Relaxed structures: Cmce Bi2TeO6(010) on I-42m Cu2WS4(001)

1 cell of Bi2TeO6(010) on 1 of Cu2WS4(001), with [001] along [100]; the film is strained by +0.7% and +0.4% in the plane and −0.1% along its normal. The learned potential PET-MAD placed the film on the substrate, for up to three pairs of terminations. DFT then relaxed up to 6 Å on each side of the interface, with the rest of the substrate held and the rest of the film rigid, and the same atoms of each slab alone.

The interface (12 Bi, 8 Cu, 36 O, 16 S, 6 Te and 4 W atoms), relaxed in r2SCAN+rVV10:
82
Lattice="5.3975 0 0 0 5.3975 0 0 0 60.48" pbc="T T F"
S 1.407 1.408 7.807
S 3.988 3.987 7.807
Cu 2.697 0 9.106
Cu 0 2.694 9.11
W 2.698 2.698 9.094
S 3.982 1.41 10.393
S 1.409 3.984 10.393
S 1.288 1.288 12.925
S 4.109 4.109 12.925
W 0 0 14.214
Cu 2.699 0 14.214
Cu 0 2.699 14.214
S 4.109 1.288 15.502
S 1.288 4.109 15.502
S 1.411 1.411 17.977
S 3.987 3.987 17.977
Cu 2.699 0 19.266
Cu 0 2.699 19.266
W 2.699 2.699 19.266
S 3.987 1.411 20.555
S 1.411 3.987 20.555
S 1.298 1.276 23.059
S 4.093 4.117 23.06
W 5.392 0 24.346
Cu 5.392 2.697 24.326
Cu 2.692 5.392 24.379
S 4.114 1.305 25.626
S 1.271 4.086 25.633
O 2.285 0.833 27.964
O 3.172 3.517 27.951
Bi 1.66 4.511 28.913
Bi 3.763 1.824 28.979
O 1.953 2.319 30.239
O 3.456 4.981 30.24
O 0.232 0.627 31.495
O 5.184 3.321 31.563
Te 1.371 2.169 32.025
Te 4.046 4.883 32.023
O 2.923 1.041 32.473
O 2.507 3.724 32.527
O 0.959 2.066 33.843
O 4.463 4.917 33.843
Bi 4.129 2.18 34.865
Bi 1.292 4.873 34.862
O 0.015 0.834 36.139
O 0.02 3.521 36.122
O 2.717 0.821 36.153
O 2.71 3.528 36.173
Bi 1.436 2.171 37.423
Bi 3.992 4.87 37.427
O 3.641 2.14 38.446
O 1.766 4.993 38.444
O 0.156 3.392 39.772
O 5.251 0.688 39.886
Te 4.058 2.189 40.258
Te 1.354 4.88 40.258
O 2.866 3.69 40.634
O 2.556 0.979 40.724
O 4.463 2.219 42.077
O 0.959 4.765 42.076
Bi 1.292 2.174 43.096
Bi 4.129 4.879 43.099
O 0.02 0.822 44.355
O 2.71 0.829 44.407
O 0.015 3.532 44.373
O 2.717 3.519 44.387
Bi 3.992 2.171 45.66
Bi 1.436 4.87 45.657
O 1.766 2.294 46.678
O 3.641 4.839 46.68
O 0.222 0.617 48.009
O 5.178 3.301 48.058
Te 1.351 2.185 48.507
Te 4.061 4.868 48.509
O 2.941 1.045 48.975
O 2.475 3.742 49.04
O 0.792 2.043 50.312
O 4.63 4.78 50.315
Bi 4.388 2.445 51.58
Bi 1.044 5.152 51.585
O 5.04 0.812 52.639
O 0.383 3.511 52.63

The strained slab of Cmce Bi2TeO6(010) alone (12 Bi, 36 O and 6 Te atoms), relaxed in r2SCAN+rVV10:
54
Lattice="5.3975 0 0 0 5.3975 0 0 0 38.4" pbc="T T F"
O 3.041 3.514 6.843
O 2.364 0.818 6.854
Bi 3.733 1.898 7.897
Bi 1.665 4.589 7.887
O 1.914 2.301 9.165
O 3.492 4.958 9.165
O 0.238 0.611 10.449
O 5.176 3.307 10.521
Te 1.367 2.164 10.963
Te 4.051 4.878 10.962
O 2.929 1.04 11.399
O 2.499 3.724 11.455
O 0.959 2.056 12.785
O 4.463 4.907 12.785
Bi 4.128 2.17 13.808
Bi 1.292 4.862 13.805
O 0.015 0.823 15.081
O 2.717 0.81 15.096
O 0.02 3.511 15.064
O 2.71 3.517 15.116
Bi 1.435 2.16 16.366
Bi 3.992 4.86 16.369
O 3.641 2.13 17.389
O 1.765 4.983 17.387
O 0.156 3.381 18.714
O 5.251 0.678 18.828
Te 4.057 2.179 19.2
Te 1.354 4.869 19.201
O 2.866 3.68 19.576
O 2.555 0.969 19.667
O 4.463 2.208 21.019
O 0.959 4.755 21.019
Bi 1.292 2.164 22.039
Bi 4.128 4.869 22.041
O 0.02 0.812 23.298
O 2.71 0.819 23.349
O 0.015 3.522 23.315
O 2.717 3.509 23.329
Bi 3.992 2.161 24.603
Bi 1.435 4.859 24.6
O 1.765 2.284 25.621
O 3.641 4.829 25.622
O 0.222 0.607 26.952
O 5.178 3.29 27.001
Te 1.351 2.175 27.45
Te 4.061 4.858 27.452
O 2.94 1.034 27.918
O 2.474 3.731 27.982
O 0.791 2.033 29.255
O 4.63 4.769 29.258
Bi 4.387 2.435 30.522
Bi 1.043 5.142 30.528
O 5.04 0.801 31.581
O 0.382 3.5 31.573
